Relaxed structures from a DFT study of S on As's site at the Ga core of the perfect 60° dislocation in GaAs (F-43m)

They can include metastable forms and reference structures, such as a clean host or a free molecule. Learned potentials proposed many of the starting structures, and made any amorphous part.

The defect in the dipole's cell (As287Ga288S, net moment 1 μB), relaxed in r2SCAN:
576
Lattice="18.9511 -19.7375 -0.8986 22.6495 19.7375 0.508 0 0 16.0337" pbc="T T T"
As 24.777 -0.437 -0.225
As 23.014 -3.712 0.013
Ga 18.338 -2.881 -0.001
Ga 25.317 -2.867 0.014
Ga 23.181 -6.173 0.141
As 16.102 -3.756 0.086
As 20.644 -16.859 0.209
Ga 23.025 -16.024 0.206
As 23.19 -13.557 0.236
As 25.609 -10.271 0.231
Ga 20.928 -9.452 0.222
As 20.874 -6.993 0.163
As 27.963 -6.911 0.205
Ga 16.268 -6.196 0.224
As 30.354 -3.417 0.179
Ga 16.125 -16.034 0.267
As 16.277 -13.582 0.326
Ga 25.555 -12.763 0.252
Ga 18.581 -12.74 0.265
As 18.624 -10.285 0.267
Ga 27.956 -9.433 0.271
Ga 30.305 -5.977 0.27
Ga 14.066 -9.483 0.387
As 14.011 -7.061 0.39
Ga 11.647 -3.017 0.417
As 11.14 -0.642 0.385
As 11.778 -10.291 0.512
Ga 32.918 -2.754 0.467
Ga 9.476 -6.366 0.623
As 7.162 -7.042 0.729
As 9.472 -3.984 0.745
As 33.644 -0.366 0.677
As 40.431 -0.436 0.659
Ga 36.002 0.422 0.665
As 36.469 2.859 0.838
Ga 5.171 -2.854 0.877
Ga 1.202 0.442 1.046
Ga 32.125 4.004 1.019
Ga 34.437 7.041 0.961
As 5.712 -0.438 1.072
Ga 8.138 0.331 1.067
As 8.824 2.745 1.139
As 32.103 6.384 1.061
Ga 29.812 10.289 1.17
Ga 30.333 0.921 1.273
S 29.847 3.303 1.256
Ga 11.36 3.451 1.266
As 11.316 6.003 1.251
Ga 13.653 6.923 1.328
Ga 27.538 7.108 1.271
As 13.658 9.445 1.275
As 27.515 9.52 1.276
Ga 16.003 10.27 1.348
As 16.065 12.757 1.349
Ga 25.33 13.593 1.344
Ga 25.441 3.748 1.419
As 18.407 6.151 1.412
As 25.305 6.192 1.367
Ga 20.711 6.982 1.411
As 20.669 9.443 1.38
Ga 22.972 10.283 1.358
As 23.028 12.739 1.381
Ga 18.424 13.554 1.393
As 25.504 16.044 1.42
As 14.448 -0.544 1.546
As 16.256 2.834 1.466
As 23.21 2.86 1.52
Ga 18.559 3.685 1.499
As 18.623 16.019 1.451
Ga 20.997 16.864 1.462
Ga 16.677 0.385 1.67
Ga 23.611 0.419 1.748
As 21.357 -0.441 1.759
As 28.284 -0.28 1.768
As 19.521 -3.718 2.026
Ga 21.796 -2.882 1.987
As 26.619 -3.627 2.058
Ga 14.935 -2.929 2.073
Ga 28.958 -2.701 2.09
Ga 19.536 -16.021 2.222
Ga 22.041 -12.73 2.241
As 22.096 -10.264 2.228
Ga 24.428 -9.445 2.224
As 17.421 -7.015 2.228
As 24.397 -6.967 2.16
Ga 19.699 -6.172 2.159
Ga 26.725 -6.114 2.183
As 17.199 -16.883 2.258
As 19.71 -13.563 2.262
Ga 15.175 -12.733 2.342
As 29.119 -10.316 2.293
Ga 17.482 -9.461 2.275
As 31.477 -6.884 2.303
As 15.196 -10.298 2.375
Ga 12.873 -6.263 2.413
Ga 33.855 -6.124 2.449
As 12.752 -3.851 2.4
Ga 10.641 -9.516 2.542
As 34.015 -3.643 2.5
Ga 32.452 0.73 2.542
As 10.615 -7.119 2.599
Ga 36.45 -2.868 2.562
As 36.989 -0.44 2.688
Ga 39.364 0.419 2.68
Ga 6.074 -6.203 2.759
Ga 8.463 -3.093 2.793
Ga 35.423 3.783 2.84
As 6.16 -3.773 2.856
As 35.529 6.206 2.94
As 2.275 -0.415 3.045
As 33.119 3.059 2.966
As 9.052 -0.726 3.094
Ga 4.652 0.437 3.075
As 5.205 2.865 3.107
Ga 7.654 3.621 3.138
Ga 30.994 7.134 3.109
As 7.761 6.113 3.162
Ga 10.14 6.892 3.234
As 30.964 9.531 3.154
As 12.671 2.705 3.31
Ga 28.722 3.957 3.282
As 28.709 6.35 3.252
Ga 12.488 10.322 3.257
Ga 26.387 10.319 3.297
As 26.424 12.751 3.336
Ga 13.15 0.234 3.429
As 26.587 2.915 3.431
Ga 14.992 3.636 3.428
As 14.881 6.122 3.357
As 21.88 6.16 3.423
Ga 17.209 6.965 3.403
Ga 24.156 7.01 3.377
As 17.181 9.442 3.362
As 24.111 9.459 3.357
Ga 19.51 10.262 3.384
As 19.573 12.728 3.396
Ga 21.901 13.564 3.396
Ga 24.434 16.889 3.441
As 19.769 2.857 3.53
Ga 22.042 3.705 3.507
As 22.099 16.022 3.457
As 17.898 -0.447 3.725
Ga 20.156 0.409 3.722
Ga 27.066 0.504 3.722
As 24.836 -0.42 3.787
As 23.022 -3.703 4.02
Ga 18.338 -2.881 4.008
Ga 25.327 -2.858 4.02
Ga 23.185 -6.167 4.148
As 16.102 -3.755 4.095
As 20.644 -16.859 4.218
Ga 23.025 -16.024 4.215
As 23.189 -13.557 4.244
As 25.608 -10.272 4.238
Ga 20.928 -9.451 4.23
As 20.877 -6.99 4.171
As 27.958 -6.915 4.211
Ga 16.269 -6.195 4.232
As 30.328 -3.424 4.175
Ga 16.097 -16.038 4.264
As 16.267 -13.584 4.332
Ga 25.554 -12.764 4.26
Ga 18.574 -12.742 4.272
As 18.622 -10.286 4.274
Ga 27.954 -9.435 4.277
Ga 30.297 -5.981 4.271
Ga 14.07 -9.48 4.395
As 14.013 -7.058 4.399
Ga 11.648 -3.018 4.426
As 11.141 -0.643 4.394
As 11.786 -10.288 4.522
Ga 32.851 -2.712 4.474
Ga 9.476 -6.368 4.632
As 33.377 -0.265 4.609
As 7.163 -7.045 4.739
As 40.438 -0.441 4.67
Ga 35.835 0.448 4.651
As 9.473 -3.986 4.754
As 36.423 2.866 4.827
Ga 5.172 -2.855 4.886
Ga 32.137 3.97 5.023
Ga 34.445 7.044 4.971
As 5.712 -0.439 5.081
Ga 8.138 0.331 5.076
Ga 1.205 0.442 5.055
As 8.824 2.744 5.147
As 32.132 6.358 5.077
As 29.908 3.116 5.196
Ga 29.814 10.287 5.184
Ga 11.36 3.451 5.275
As 11.316 6.003 5.259
Ga 13.653 6.924 5.337
Ga 27.553 7.09 5.286
As 13.658 9.446 5.282
As 27.521 9.506 5.283
Ga 25.451 3.748 5.445
As 18.408 6.15 5.422
As 25.311 6.191 5.379
Ga 20.713 6.981 5.424
As 20.671 9.442 5.39
Ga 16.003 10.27 5.357
Ga 22.974 10.281 5.37
As 23.028 12.737 5.392
As 16.066 12.757 5.356
Ga 18.425 13.554 5.402
Ga 25.332 13.59 5.359
As 25.505 16.041 5.431
As 16.258 2.834 5.477
As 23.217 2.861 5.526
Ga 18.561 3.685 5.51
As 18.623 16.018 5.459
Ga 20.997 16.861 5.471
As 14.448 -0.544 5.556
Ga 16.678 0.385 5.682
Ga 23.625 0.42 5.748
As 21.368 -0.44 5.764
As 28.264 -0.363 5.785
As 19.523 -3.716 6.034
Ga 21.8 -2.881 5.995
As 26.606 -3.655 6.07
Ga 14.935 -2.929 6.082
Ga 28.953 -2.775 6.121
Ga 30.253 0.891 6.086
Ga 19.523 -16.023 6.224
Ga 22.036 -12.734 6.248
As 22.092 -10.268 6.236
Ga 24.423 -9.452 6.232
As 17.423 -7.014 6.236
As 24.39 -6.976 6.169
Ga 19.701 -6.171 6.167
Ga 26.717 -6.135 6.192
As 17.18 -16.883 6.256
As 19.704 -13.565 6.268
As 29.119 -10.315 6.3
Ga 17.484 -9.459 6.284
As 31.475 -6.881 6.306
Ga 15.178 -12.73 6.354
As 15.199 -10.296 6.384
Ga 12.873 -6.265 6.421
Ga 33.851 -6.111 6.446
As 12.752 -3.852 6.409
As 34.007 -3.622 6.48
Ga 10.641 -9.52 6.551
As 10.615 -7.123 6.608
Ga 36.442 -2.857 6.56
As 36.933 -0.421 6.645
Ga 39.329 0.422 6.661
Ga 6.075 -6.207 6.768
Ga 8.463 -3.095 6.801
Ga 32.564 0.724 6.754
As 6.16 -3.776 6.865
Ga 35.452 3.786 6.868
As 33.162 3.08 6.995
As 35.536 6.209 6.953
As 9.052 -0.728 7.103
As 2.277 -0.415 7.052
Ga 4.654 0.438 7.083
As 5.204 2.866 7.115
Ga 7.654 3.622 7.146
Ga 30.996 7.115 7.11
Ga 28.762 3.912 7.229
As 7.76 6.114 7.17
Ga 10.14 6.892 7.242
As 30.967 9.516 7.162
As 12.671 2.705 7.319
As 28.717 6.317 7.264
Ga 12.488 10.324 7.263
Ga 26.396 10.302 7.31
As 26.428 12.739 7.346
Ga 13.148 0.234 7.437
Ga 14.993 3.636 7.436
As 14.88 6.122 7.365
As 21.887 6.157 7.434
Ga 17.208 6.964 7.411
Ga 24.163 7.006 7.39
As 17.181 9.441 7.37
As 24.114 9.455 7.367
Ga 19.509 10.262 7.393
As 19.573 12.727 7.404
Ga 21.901 13.563 7.404
Ga 24.434 16.891 7.448
As 19.776 2.856 7.54
As 26.603 2.911 7.454
Ga 22.052 3.701 7.521
As 22.099 16.021 7.465
As 17.906 -0.445 7.733
Ga 20.168 0.409 7.73
Ga 27.045 0.49 7.746
As 24.824 -0.436 7.797
As 23.019 -3.709 8.03
Ga 18.34 -2.88 8.016
Ga 25.326 -2.873 8.034
As 16.104 -3.754 8.103
As 20.634 -16.858 8.221
Ga 23.019 -16.024 8.22
As 25.607 -10.274 8.247
Ga 20.927 -9.452 8.239
As 20.875 -6.992 8.18
As 27.959 -6.92 8.221
Ga 16.27 -6.194 8.24
Ga 23.182 -6.172 8.158
As 30.339 -3.436 8.198
Ga 16.113 -16.037 8.282
As 16.272 -13.583 8.343
As 23.187 -13.558 8.251
Ga 25.553 -12.765 8.267
Ga 18.577 -12.741 8.282
As 18.623 -10.286 8.283
Ga 27.953 -9.439 8.286
Ga 30.301 -5.992 8.283
Ga 14.07 -9.481 8.404
As 14.014 -7.059 8.408
Ga 11.647 -3.019 8.434
As 11.14 -0.645 8.403
As 11.786 -10.29 8.531
Ga 32.881 -2.743 8.49
Ga 9.475 -6.37 8.64
As 7.163 -7.052 8.747
As 40.417 -0.433 8.657
As 33.516 -0.324 8.708
Ga 35.918 0.44 8.686
As 9.472 -3.988 8.763
Ga 5.172 -2.854 8.893
As 36.451 2.866 8.854
Ga 32.129 3.962 9.042
Ga 34.442 7.042 8.981
As 5.714 -0.439 9.088
Ga 8.139 0.331 9.084
Ga 1.192 0.444 9.053
As 32.13 6.352 9.088
As 8.824 2.745 9.155
As 29.893 3.116 9.229
Ga 29.815 10.277 9.19
Ga 11.36 3.452 9.283
As 11.316 6.003 9.267
Ga 13.652 6.925 9.344
Ga 27.571 7.057 9.3
As 13.657 9.447 9.289
As 27.527 9.482 9.297
As 18.408 6.149 9.43
As 25.319 6.182 9.39
Ga 20.714 6.98 9.43
As 20.671 9.441 9.397
Ga 16.001 10.273 9.36
Ga 22.974 10.279 9.377
As 23.029 12.736 9.399
As 16.062 12.763 9.355
Ga 18.422 13.56 9.406
Ga 25.332 13.59 9.362
As 25.506 16.041 9.436
As 16.26 2.834 9.485
As 23.227 2.856 9.543
Ga 18.565 3.684 9.519
Ga 25.464 3.737 9.463
As 18.618 16.025 9.457
Ga 20.993 16.866 9.474
As 14.448 -0.544 9.562
Ga 16.677 0.385 9.687
As 21.376 -0.44 9.777
As 28.277 -0.365 9.801
Ga 23.637 0.416 9.769
As 19.523 -3.716 10.042
Ga 21.8 -2.882 10.006
As 26.607 -3.659 10.082
Ga 14.935 -2.93 10.089
Ga 28.954 -2.776 10.135
Ga 30.281 0.881 10.066
Ga 19.53 -16.022 10.238
As 22.092 -10.268 10.245
Ga 24.423 -9.453 10.241
As 17.422 -7.014 10.245
As 24.39 -6.978 10.178
Ga 19.701 -6.171 10.176
Ga 26.717 -6.138 10.202
As 17.191 -16.881 10.275
As 19.707 -13.564 10.278
Ga 22.038 -12.734 10.257
As 29.118 -10.318 10.31
Ga 17.484 -9.46 10.293
As 31.476 -6.888 10.32
Ga 15.179 -12.73 10.363
As 15.199 -10.296 10.393
Ga 12.872 -6.265 10.43
As 12.752 -3.853 10.417
Ga 33.855 -6.129 10.458
As 34.02 -3.646 10.499
Ga 10.64 -9.523 10.559
As 10.615 -7.125 10.617
Ga 36.455 -2.867 10.573
As 36.987 -0.436 10.674
Ga 39.364 0.421 10.68
Ga 6.074 -6.204 10.772
Ga 8.462 -3.094 10.809
Ga 32.581 0.717 10.759
As 6.16 -3.774 10.872
Ga 35.451 3.786 10.882
As 2.273 -0.413 11.05
As 33.162 3.075 11.015
As 35.537 6.208 10.963
As 9.051 -0.727 11.111
Ga 4.651 0.438 11.086
As 5.202 2.866 11.12
Ga 30.996 7.11 11.119
Ga 7.653 3.621 11.152
As 7.759 6.113 11.178
As 30.966 9.512 11.171
As 12.671 2.706 11.326
Ga 28.795 3.857 11.319
As 28.73 6.278 11.29
Ga 10.139 6.891 11.25
Ga 12.487 10.319 11.273
Ga 26.392 10.309 11.306
As 26.426 12.744 11.349
Ga 13.149 0.235 11.445
Ga 14.992 3.636 11.443
As 14.879 6.123 11.373
As 21.886 6.157 11.441
Ga 17.207 6.966 11.417
Ga 24.164 7.002 11.395
As 17.18 9.443 11.374
As 24.114 9.453 11.374
Ga 19.508 10.263 11.397
As 19.572 12.729 11.407
Ga 21.9 13.565 11.408
As 19.781 2.858 11.55
As 26.613 2.9 11.48
Ga 22.059 3.701 11.532
As 22.099 16.024 11.466
Ga 24.434 16.892 11.452
As 17.899 -0.447 11.737
Ga 20.158 0.409 11.733
As 24.853 -0.431 11.816
Ga 27.089 0.486 11.788
As 23.02 -3.708 12.039
Ga 18.338 -2.881 12.024
Ga 25.327 -2.871 12.046
As 16.102 -3.755 12.111
As 20.646 -16.858 12.231
Ga 23.026 -16.024 12.229
Ga 20.928 -9.452 12.248
As 20.875 -6.992 12.188
As 27.958 -6.921 12.232
Ga 16.269 -6.196 12.249
Ga 23.183 -6.172 12.167
As 30.337 -3.44 12.211
Ga 16.112 -16.037 12.296
As 23.19 -13.558 12.26
Ga 25.554 -12.765 12.276
Ga 18.579 -12.741 12.291
As 18.623 -10.286 12.292
As 25.607 -10.275 12.256
Ga 27.954 -9.439 12.295
Ga 30.3 -5.993 12.294
As 16.273 -13.583 12.353
Ga 14.068 -9.483 12.412
As 14.012 -7.06 12.416
Ga 11.647 -3.018 12.442
As 11.14 -0.643 12.411
As 11.783 -10.294 12.539
Ga 32.878 -2.763 12.497
Ga 9.476 -6.367 12.647
As 40.448 -0.44 12.669
As 33.539 -0.349 12.689
Ga 35.943 0.438 12.694
As 7.162 -7.043 12.752
As 9.473 -3.985 12.77
Ga 5.17 -2.854 12.901
As 36.445 2.868 12.871
Ga 34.439 7.036 12.99
As 5.708 -0.437 13.095
Ga 8.135 0.331 13.092
Ga 1.211 0.443 13.063
Ga 32.113 3.944 13.059
As 32.127 6.339 13.097
As 8.822 2.744 13.163
Ga 29.812 10.289 13.19
As 29.925 3.009 13.338
Ga 11.359 3.451 13.291
As 11.315 6.003 13.276
Ga 27.555 7.084 13.281
As 13.657 9.445 13.3
As 27.521 9.502 13.295
As 18.407 6.152 13.436
As 25.317 6.18 13.397
Ga 13.652 6.923 13.353
Ga 20.712 6.982 13.436
As 20.669 9.444 13.404
Ga 16.003 10.266 13.37
Ga 22.972 10.283 13.381
As 23.027 12.74 13.405
As 16.067 12.752 13.367
Ga 18.426 13.552 13.415
Ga 25.33 13.593 13.367
As 25.502 16.045 13.443
As 16.257 2.835 13.491
Ga 18.56 3.686 13.523
Ga 25.484 3.733 13.488
As 18.63 16.015 13.467
Ga 21.004 16.862 13.482
As 14.448 -0.543 13.571
As 23.237 2.862 13.556
Ga 16.677 0.385 13.695
As 21.359 -0.442 13.773
As 28.317 -0.353 13.847
Ga 23.614 0.417 13.759
Ga 21.797 -2.883 14.012
As 19.521 -3.718 14.05
As 26.607 -3.657 14.091
Ga 14.935 -2.929 14.098
Ga 28.952 -2.761 14.145
Ga 19.538 -16.021 14.245
Ga 24.424 -9.453 14.25
As 24.39 -6.978 14.187
Ga 19.7 -6.172 14.185
Ga 26.716 -6.134 14.212
As 17.203 -16.882 14.281
As 19.71 -13.564 14.287
Ga 22.041 -12.733 14.265
As 22.093 -10.268 14.254
As 29.119 -10.316 14.319
Ga 17.483 -9.46 14.302
As 17.421 -7.015 14.253
As 31.477 -6.885 14.33
Ga 15.181 -12.731 14.372
As 15.198 -10.297 14.401
Ga 12.874 -6.262 14.438
As 12.752 -3.85 14.425
Ga 33.859 -6.135 14.466
As 34.032 -3.656 14.501
Ga 10.642 -9.514 14.564
As 10.616 -7.117 14.624
Ga 36.466 -2.871 14.578
Ga 30.264 0.86 14.563
As 37.021 -0.445 14.673
Ga 39.385 0.419 14.681
Ga 6.073 -6.203 14.781
Ga 8.462 -3.093 14.817
Ga 32.695 0.667 14.76
As 6.159 -3.772 14.88
Ga 35.45 3.787 14.907
As 33.151 3.063 15.031
As 35.536 6.209 14.973
As 9.051 -0.726 15.119
As 2.273 -0.413 15.068
Ga 4.652 0.438 15.1
As 5.204 2.866 15.131
Ga 30.989 7.141 15.104
Ga 7.654 3.621 15.163
As 7.76 6.114 15.187
As 30.965 9.536 15.173
As 12.67 2.706 15.334
Ga 28.766 3.975 15.25
As 28.705 6.365 15.291
Ga 10.14 6.892 15.26
Ga 12.488 10.321 15.283
Ga 26.389 10.314 15.312
As 14.88 6.122 15.382
As 21.883 6.159 15.446
Ga 17.208 6.965 15.426
Ga 24.159 7.011 15.396
As 17.18 9.442 15.386
As 24.111 9.459 15.379
Ga 19.509 10.263 15.407
As 19.572 12.728 15.42
As 26.424 12.748 15.356
Ga 21.9 13.565 15.419
Ga 13.149 0.235 15.453
As 26.644 2.888 15.505
Ga 14.991 3.636 15.451
Ga 22.043 3.702 15.531
As 22.098 16.023 15.481
Ga 24.433 16.892 15.464
As 19.769 2.857 15.553
As 17.901 -0.447 15.747
Ga 20.161 0.409 15.742
Ga 27.01 0.428 15.765
